Relaxed structures: amorphous Si72Ca17Y11 oxynitride with 20% N

A learned potential made each cell by melting and quenching, and DFT then relaxed it at 0 K.

A cell of the glass, with its volume free (Ca6N12O48Si27Y4), relaxed in r2SCAN+rVV10:
97
Lattice="10.7372 0 0 0 10.7372 0 0 0 10.7372" pbc="T T T"
O 6.901 10.429 0.045
O 2.786 2.037 0.075
O 10.385 5.523 0.076
Si 1.964 0.62 0.278
Si 5.538 4.786 0.263
O 0.312 0.778 0.426
N 4.556 9.057 0.362
O 2.083 6.548 0.524
O 8.517 1.548 0.608
O 6.868 3.963 0.691
N 5.805 6.401 0.775
O 4.195 4.179 0.947
Y 8.456 5.445 1.003
Si 5.765 9.917 1.115
Si 2.96 3.184 1.2
N 1.48 4.046 1.237
Si 9.756 0.826 1.445
Si 9.544 8.484 1.434
O 0.438 8.329 1.492
O 5.094 0.656 1.612
O 2.418 0.038 1.732
O 9.314 10.033 1.831
Si 1.6 7.288 1.891
Ca 6.626 2.306 2.137
N 8.787 7.33 2.412
O 6.451 9.222 2.379
Si 3.704 0.687 2.488
N 3.356 2.358 2.648
O 9.723 4.246 2.708
Si 0.645 4.493 2.661
O 2.753 7.984 2.825
O 10.01 1.407 2.927
O 1.046 6.093 2.908
Y 6.322 7.21 2.964
O 7.371 5.099 3.148
O 3.975 10.359 3.684
O 1.269 3.677 3.901
Si 8.642 4.634 4.012
Si 3.518 8.854 3.992
Si 2.789 3.03 4.101
Si 9.112 7.403 4.102
O 6.175 2.113 4.238
O 4.713 7.862 4.507
O 10.178 8.569 4.474
Y 10.363 0.031 4.593
N 9.609 5.814 4.758
O 7.638 7.653 4.837
O 2.542 1.628 4.899
N 3.697 4.185 4.864
O 8.154 3.606 5.196
Ca 2.712 6.309 5.185
O 2.426 8.958 5.218
Si 6.764 2.634 5.593
O 9.015 10.281 6.205
Si 10.43 5.531 6.253
O 0.863 6.588 6.34
O 0.59 1.099 6.425
Si 2.182 1.486 6.468
O 7.665 1.62 6.501
Si 4.03 3.836 6.456
Y 6.205 8.279 6.491
N 5.617 3.216 6.813
Ca 10.179 8.297 6.802
Si 2.697 9.336 6.841
O 0.314 4.144 6.885
O 3.069 0.222 7.006
O 3.903 5.39 7.127
O 4.087 8.632 7.235
O 6.437 10.218 7.249
Si 7.909 0.151 7.258
N 2.717 2.943 7.262
O 9.175 5.843 7.29
Ca 9.479 2.577 7.45
O 6.376 6.163 7.525
O 1.278 9.153 7.537
O 8.319 8.287 7.943
Si 1.388 3.609 8.148
Si 7.83 5.531 8.104
O 7.734 3.918 8.269
Si 4.887 5.772 8.355
Si 6.187 3.169 8.507
Ca 0.324 0.132 8.719
N 8.682 0.523 8.732
O 0.507 2.459 8.804
Ca 4.633 10.525 8.993
O 1.751 4.787 9.229
N 5.342 4.465 9.294
O 4.273 6.895 9.306
N 6.273 1.787 9.392
Si 7.97 7.919 9.444
O 6.394 8.196 9.502
O 8.022 6.228 9.56
O 2.304 10.543 9.717
Si 7.607 0.942 9.983
Si 5.157 7.642 10.5
O 8.995 8.319 10.627
Si 1.211 5.238 10.716

A cell of the glass, with its volume free (Ca7N12O49Si27Y4), relaxed in r2SCAN+rVV10:
99
Lattice="10.9615 0 0 0 10.9615 0 0 0 10.9615" pbc="T T T"
Si 5.058 10.15 0.238
N 3.758 0.241 0.341
O 4.929 4.312 0.296
Si 7.878 6.156 0.273
O 8.39 1.651 0.603
Si 5.235 7.807 0.752
Si 7.376 0.451 0.952
O 4.092 6.655 1.013
O 6.748 7.186 0.959
Si 9.96 10.173 1.017
O 10.247 8.581 1.102
O 2.508 4.44 1.281
Si 4.005 5.055 1.353
O 8.36 10.231 1.532
O 0.023 3.918 1.622
N 8.387 5.257 1.635
N 5.258 9.196 1.69
N 0.123 0.078 1.838
Y 2.345 10.189 1.827
O 6.325 0.787 2.113
O 1.683 2.066 2.217
O 0.003 6.377 2.158
Si 1.501 3.663 2.328
Si 10.002 5.069 2.28
Si 10.604 7.91 2.499
O 4.45 4.891 2.943
Si 0.584 1.085 3.092
O 1.045 8.591 3.086
Y 7.095 8.507 3.182
Si 7.872 5.135 3.318
Si 5.416 0.848 3.433
O 4.059 10.936 3.427
O 4.812 2.334 3.491
O 9.386 8.169 3.533
O 6.849 3.902 3.642
O 1.618 4.147 3.838
Si 5.274 3.796 3.905
N 9.453 4.884 3.887
O 10.504 1.842 4.045
O 7.192 6.454 3.982
N 1.546 0.154 4.131
O 6.418 0.394 4.636
Si 1.497 8.407 4.683
O 5.77 8.782 4.813
Si 3.039 10.817 4.781
O 1.283 6.83 4.859
N 3.05 9.027 4.911
Y 2.929 5.482 4.988
Ca 10.81 3.676 5.348
Ca 9.476 6.782 5.317
O 4.782 4.098 5.409
Si 4.473 8.363 5.642
Ca 10.619 0.367 5.769
O 0.433 9.051 5.809
O 4.412 6.785 5.936
Si 7.116 0.125 6.071
N 3.659 0.658 6.119
O 8.274 1.264 6.142
O 8.022 9.669 6.137
Ca 6.195 5.443 6.701
O 2.088 4.648 6.823
O 10.54 5.511 6.819
O 10.384 2.214 7.131
O 7.687 7.087 7.116
O 4.442 9.098 7.149
Si 4.452 10.76 7.298
Si 8.783 2.228 7.408
Ca 3.705 3.026 7.375
O 8.149 3.735 7.375
Si 0.429 8.501 7.401
Si 8.196 8.583 7.422
N 6.12 0.233 7.487
Si 1.027 5.637 7.634
O 9.793 8.266 7.557
N 1.462 7.273 7.781
O 0.783 9.87 8.253
O 5.141 4.434 8.474
Y 9.284 5.294 8.698
O 7.701 9.416 8.705
O 3.681 10.88 8.742
N 8.294 1.281 8.81
Si 7.139 10.954 8.922
Ca 3.039 8.448 8.999
O 0.605 4.974 9.057
O 3.175 2.486 9.484
O 1.415 0.808 9.929
Si 3.104 0.954 9.925
Si 5.838 4.242 9.899
Si 0.708 10.288 9.855
O 9.417 3.468 9.959
O 6.971 5.428 10.04
Si 8.241 2.397 10.12
O 6.694 2.9 10.1
Ca 0.777 3.135 10.215
O 9.075 6.685 10.348
O 4.89 8.613 10.291
O 10.131 10.427 10.352
N 6.486 10.905 10.531
O 1.677 9.304 10.692

A cell of the glass, with its volume free (Ca6N12O48Si27Y4), relaxed in r2SCAN+rVV10:
97
Lattice="10.7107 0 0 0 10.7107 0 0 0 10.7107" pbc="T T T"
O 8.557 3.855 0.35
Y 5.076 3.92 0.37
O 8.061 9.714 0.545
O 2.77 2.077 0.737
N 10.233 5.996 0.652
Ca 1.749 10.501 0.66
O 5.596 5.988 0.843
Ca 4.214 8.045 1.089
Si 9.045 0.207 1.178
Si 9.051 5.045 1.457
O 10.381 10.124 1.51
O 6.1 2.495 1.672
Y 9.648 7.998 1.784
Si 6.442 6.512 2.144
O 8.204 1.076 2.21
N 3.617 4.05 2.241
N 8.094 6.222 2.2
Si 2.908 2.567 2.322
O 3.384 9.911 2.343
N 6.119 8.135 2.385
O 1.369 2.131 2.713
O 9.498 4.041 2.688
Si 6.774 1.598 2.808
O 3.194 6.63 2.834
O 0.8 7.907 2.943
N 5.97 0.101 3.158
O 1.01 5.196 3.183
O 3.793 1.627 3.311
Si 4.095 5.244 3.268
Si 4.269 0.078 3.376
O 5.674 5.648 3.383
Si 1.649 6.657 3.435
Si 6.728 9.274 3.42
N 8.424 9.224 3.647
O 10.121 0.76 3.797
Si 10.41 4.549 3.913
Si 0.634 1.725 4.108
O 7.101 2.378 4.263
Si 9.256 10.347 4.618
O 0.214 3.204 4.684
O 3.63 5.06 4.843
Ca 7.932 6.948 4.916
O 9.809 5.632 4.957
O 6.248 8.775 5.028
O 4.102 10.317 4.993
O 1.792 6.691 5.092
O 1.601 1.096 5.214
O 3.582 8.059 5.474
Y 1.763 9.532 5.562
O 10.299 9.551 5.553
O 8.415 0.61 5.703
Si 7.669 2.07 5.757
Si 3.42 6.411 5.821
Si 4.857 9.06 5.791
Ca 2.307 3.249 6.017
O 8.602 3.323 6.355
O 5.038 6.582 6.4
Y 0.349 6.31 6.825
O 6.547 1.878 6.945
O 5.42 4.254 7.025
O 2.69 5.585 7.136
O 8.919 7.346 7.113
N 3.827 2.121 7.24
O 0.434 3.889 7.197
N 1.192 8.227 7.36
O 5.057 9.191 7.391
Si 5.296 2.766 7.633
Si 9.606 3.753 7.601
O 2.481 10.38 7.602
Si 5.473 5.719 7.678
Ca 9.833 9.471 7.753
O 6.947 5.992 8.208
Si 3.241 0.977 8.251
Si 8.427 6.558 8.448
N 9.568 5.278 8.63
Si 1.847 9.069 8.64
O 9.124 2.651 8.733
O 7.852 10.001 8.666
Si 2.906 5.409 8.812
O 4.429 6.058 8.898
Si 4.611 9.376 8.973
O 4.524 0.32 9.132
Ca 7.22 1.303 9.226
O 2.008 1.511 9.223
O 5.77 2.905 9.192
O 1.419 6.006 9.271
N 3.205 8.731 9.626
O 0.643 9.659 9.557
N 3.124 4.021 9.666
O 8.314 7.614 9.718
O 5.864 8.862 9.943
Si 7.492 9.028 9.869
Si 0.114 5.272 9.994
Si 2.048 2.87 10.144
Si 9.605 2.843 10.317
N 0.448 3.534 10.31
O 9.36 1.287 10.693

A cell of the glass, with its volume free (Ca7N12O49Si27Y4), relaxed in r2SCAN+rVV10:
99
Lattice="10.8194 0 0 0 10.8194 0 0 0 10.8194" pbc="T T T"
N 5.501 2.711 0.132
Si 5.414 4.378 0.121
O 8.866 9.132 0.1
O 0.52 9.603 0.122
N 3.863 5.118 0.189
Si 2.134 9.108 0.152
O 4.954 7.489 0.5
Ca 6.812 8.616 0.51
Si 2.487 4.119 0.581
O 1.195 5.047 0.642
O 8.878 4.932 0.729
Si 10.504 5.591 0.804
O 10.494 7.201 0.808
Si 10.176 8.74 0.916
O 9.322 0.674 1.174
O 6.264 5.02 1.392
O 5.644 0.272 1.474
Si 5.94 1.948 1.528
Si 7.771 5.455 1.821
O 2.443 9.17 1.753
O 7.828 7.052 1.919
O 2.95 0.977 2.119
O 2.756 3.681 2.151
Si 9.048 1.54 2.433
N 7.398 2.007 2.493
O 10.119 9.162 2.531
O 9.959 2.862 2.628
O 10.522 5.406 2.561
Ca 4.605 6.725 2.724
Si 2.701 10.322 2.802
Si 3.321 2.385 2.883
O 6.659 9.133 2.859
N 5.01 2.48 2.967
Si 5.67 10.364 2.955
O 8.14 4.769 3.241
Si 9.721 4.281 3.399
O 4.177 9.924 3.476
O 9.498 0.624 3.807
Si 10.563 10.099 3.847
Si 6.393 2.121 3.886
Y 8.249 7.979 3.859
N 1.435 10.567 3.93
O 2.882 7.173 3.992
O 6.139 0.466 4.266
O 2.56 2.321 4.341
O 6.2 6.703 4.386
N 10.009 4.012 5.045
Si 2.011 0.92 5.121
O 6.963 2.896 5.126
N 9.966 9.145 5.089
Si 2.747 7.334 5.548
O 8.362 6.157 5.717
Y 9.028 1.883 5.914
Ca 1.453 3.827 5.86
Si 6.774 6.719 5.865
O 3.296 0.425 5.954
N 0.704 1.479 5.999
Y 5.131 10.126 6.106
O 3.095 5.839 6.24
O 1.227 7.65 6.215
Si 9.279 4.904 6.278
N 6.991 8.341 6.349
O 3.754 8.413 6.263
Si 10.743 8.631 6.471
O 7.072 0.946 6.781
O 6.189 5.707 7.036
Ca 6.098 3.309 7.137
O 10.522 5.569 7.124
O 8.477 3.842 7.255
O 0.771 9.796 7.337
Si 0.474 0.599 7.394
O 9.56 8.167 7.559
O 9.718 0.779 7.708
O 3.997 3.933 7.735
Si 3.428 5.426 7.815
Si 7.945 8.412 7.756
O 0.711 3.537 8.199
O 5.313 0.008 8.311
Si 6.901 0.408 8.299
Ca 2.727 8.73 8.278
Si 0.449 5.143 8.511
O 1.957 5.704 8.487
Si 6.033 6.227 8.607
O 7.761 9.826 8.574
O 1.335 1.065 8.695
N 4.385 6.605 8.731
O 7.227 7.326 8.859
O 7.54 1.418 9.377
Si 0.98 2.486 9.494
O 6.323 4.906 9.57
Ca 8.586 3.615 9.655
Ca 3.86 1.262 9.768
O 10.311 5.377 9.76
Y 9.481 0.245 9.947
O 10.324 2.315 10.109
O 2.96 10.146 10.075
N 2.356 7.605 10.335
N 2.3 2.818 10.4
Si 3.778 6.785 10.434

A cell of the glass, with its volume free (Ca6N13O50Si28Y5), relaxed in r2SCAN+rVV10:
102
Lattice="11.219 0 0 0 11.219 0 0 0 11.219" pbc="T T T"
O 5.232 7.2 0.034
Si 6.492 3.287 0.14
Si 10.749 5.324 0.245
O 1.079 4.765 0.315
O 1.077 0.05 0.431
Si 4.925 5.639 0.404
O 5.14 2.59 0.711
N 6.514 4.903 0.694
O 3.499 0.544 0.793
Si 5.028 0.997 0.801
O 10.035 1.388 0.8
O 7.721 2.43 0.794
O 10.762 6.802 0.893
N 9.456 4.44 1.02
Si 9.234 2.742 1.325
O 3.746 5.694 1.631
Y 4.012 8.183 1.561
Si 7.954 5.33 1.663
N 8.243 7.093 1.655
Ca 8.649 10.665 1.678
O 10.187 9.135 2.025
Si 9.949 7.543 2.107
O 6.428 9.329 2.137
O 5.756 0.559 2.186
O 5.697 6.989 2.702
O 2.347 7.499 2.745
Si 7.053 7.867 2.704
O 3.911 9.923 2.792
O 9.285 2.585 2.947
O 1.353 5.102 3.021
Si 2.788 5.924 2.965
Si 5.408 10.399 2.988
N 7.729 4.848 3.258
Ca 0.848 9.108 3.477
N 10.57 7.09 3.626
Si 8.883 3.851 3.948
O 8.277 10.748 3.857
Si 0.214 5.713 4.048
N 7.544 8.052 4.299
N 3.72 5.708 4.363
O 10.356 4.502 4.467
Y 6.03 5.824 4.533
O 5.863 10.411 4.529
Si 7.396 9.7 4.734
O 8.289 3.256 5.319
O 1.149 6.137 5.35
O 11.104 10.01 5.314
Ca 7.911 1.058 5.601
Si 2.804 6.26 5.663
Ca 9.616 8.096 5.709
O 2.989 7.905 5.927
O 10.06 1.216 6.328
N 7.79 9.901 6.345
Si 10.838 11.045 6.521
O 6.428 5.656 6.653
Y 9.846 3.595 6.809
O 5.37 8.643 6.764
O 0.778 3.853 7.062
N 3.073 5.531 7.147
Si 3.808 8.634 7.099
O 3.275 10.19 7.165
O 1.073 0.307 7.267
N 9.155 5.994 7.424
Si 6.784 9.169 7.419
O 6.725 1.751 7.476
Si 1.535 5.174 7.679
O 10.209 10.05 7.697
Si 7.487 6.171 7.791
O 3.828 2.681 8.033
O 0.528 6.445 7.957
Ca 4.807 0.769 8.147
O 7.397 7.832 8.11
Si 2.038 10.577 8.193
Y 4.863 4.531 8.331
Y 1.756 2.341 8.466
O 8.845 3.072 8.555
Si 10.256 6.458 8.625
O 3.597 8.125 8.651
O 6.314 10.134 8.685
Si 7.574 2.172 8.778
N 1.209 9.235 8.922
Si 10.709 9.446 9.109
O 1.75 4.514 9.189
O 6.84 5.626 9.157
O 10.02 7.977 9.287
N 2.727 0.313 9.386
O 7.973 0.799 9.605
O 6.463 2.989 9.749
O 0.172 1.794 9.803
Si 2.408 8.304 9.75
O 10.271 5.474 9.913
Si 7.019 10.784 10.031
O 10.327 10.518 10.28
N 3.971 4.875 10.457
Si 2.324 5.244 10.544
O 2.083 6.904 10.464
Ca 7.345 7.488 10.497
O 5.69 0.277 10.711
Si 11.005 0.694 10.857
O 2.879 9.334 11.017
O 7.695 9.703 10.951
Si 2.531 11.013 10.969

A cell of the glass, with its volume free (Ca7N12O49Si27Y4), relaxed in r2SCAN+rVV10:
99
Lattice="10.992 0 0 0 10.992 0 0 0 10.992" pbc="T T T"
O 4.189 5.747 0.149
Ca 5.646 1.302 0.231
Si 2.406 10.617 0.44
N 7.711 7.687 0.625
O 9.301 9.759 0.611
N 6.755 5.005 0.874
O 1.176 6.138 0.883
O 0.963 0.107 0.969
Si 6.335 8.673 1.039
Ca 0.537 8.357 1.512
Si 7.027 6.447 1.603
Si 4.059 6.495 1.58
Y 1.312 2.233 1.695
O 0.036 3.896 1.676
O 3.426 10.312 1.657
N 5.523 7.391 1.795
O 6.925 1.79 1.911
O 3.013 7.722 1.958
Si 0.358 5.391 2.072
O 7.044 9.716 2.092
O 3.441 2.528 2.183
O 9.994 6.279 2.239
Si 8.711 9.71 2.202
O 8.902 0.212 2.772
Ca 7.424 3.929 2.79
N 3.823 5.284 2.803
Si 3.216 9.146 2.862
N 9.552 8.644 3.134
Si 7.538 1.029 3.151
Si 4.086 3.569 3.223
N 7.54 6.383 3.238
O 1.688 9.255 3.411
Si 9.098 7.027 3.454
O 0.234 1.948 3.653
N 1.04 5.564 3.723
N 4.539 9.174 3.849
O 5.501 3.311 3.929
O 8.33 2.197 4.01
Si 2.682 5.348 4.101
O 6.452 0.375 4.19
O 9.75 4.156 4.209
Si 9.894 2.534 4.329
O 2.94 3.732 4.517
Y 5.64 7.13 4.49
Si 5.672 10.011 4.741
Si 10.701 5.358 4.865
N 9.766 6.735 5.009
Y 0.185 8.745 5.008
O 3.44 6.368 5.129
O 6.7 8.868 5.279
Ca 1.432 1.735 5.719
O 10.094 2.041 5.873
Ca 5.69 2.117 5.974
O 0.678 10.678 6.139
O 4.878 10.75 6.066
O 1.494 7.5 6.181
O 0.182 4.622 6.257
O 6.179 6.175 6.526
Si 2.976 7.111 6.607
O 4.121 8.298 6.639
O 7.56 1.699 6.823
O 9.767 9.182 6.819
Ca 8.328 7.49 6.983
Si 9.056 1.925 7.158
Si 4.528 9.708 7.306
Si 10.667 10.383 7.372
O 5.015 3.89 7.532
O 3.655 6.007 7.609
Si 10.384 4.584 7.702
Si 5.241 5.55 7.683
O 9.36 3.347 7.913
O 9.79 0.676 7.983
N 1.724 1.655 8.067
O 9.894 6.016 8.192
O 5.907 9.643 8.165
N 3.156 10.163 8.219
O 4.434 1.562 8.357
O 2.003 7.648 8.636
Si 3.012 0.798 8.704
O 0.648 4.252 8.723
O 0.484 9.963 8.768
Si 4.471 3.137 8.92
Si 1.942 9.194 8.967
Si 1.473 2.884 9.187
O 5.865 5.781 9.177
O 8.123 8.912 9.322
O 2.947 3.574 9.385
Si 6.826 9.968 9.463
Y 0.735 6.289 9.723
O 7.355 0.41 9.866
N 5.423 3.32 10.228
Ca 10.086 0.624 10.318
O 3.121 0.695 10.408
O 0.688 2.348 10.49
O 10.324 7.717 10.479
Si 5.615 4.93 10.631
O 2.111 9.237 10.611
Si 8.903 8.383 10.68
O 5.811 9.504 10.737
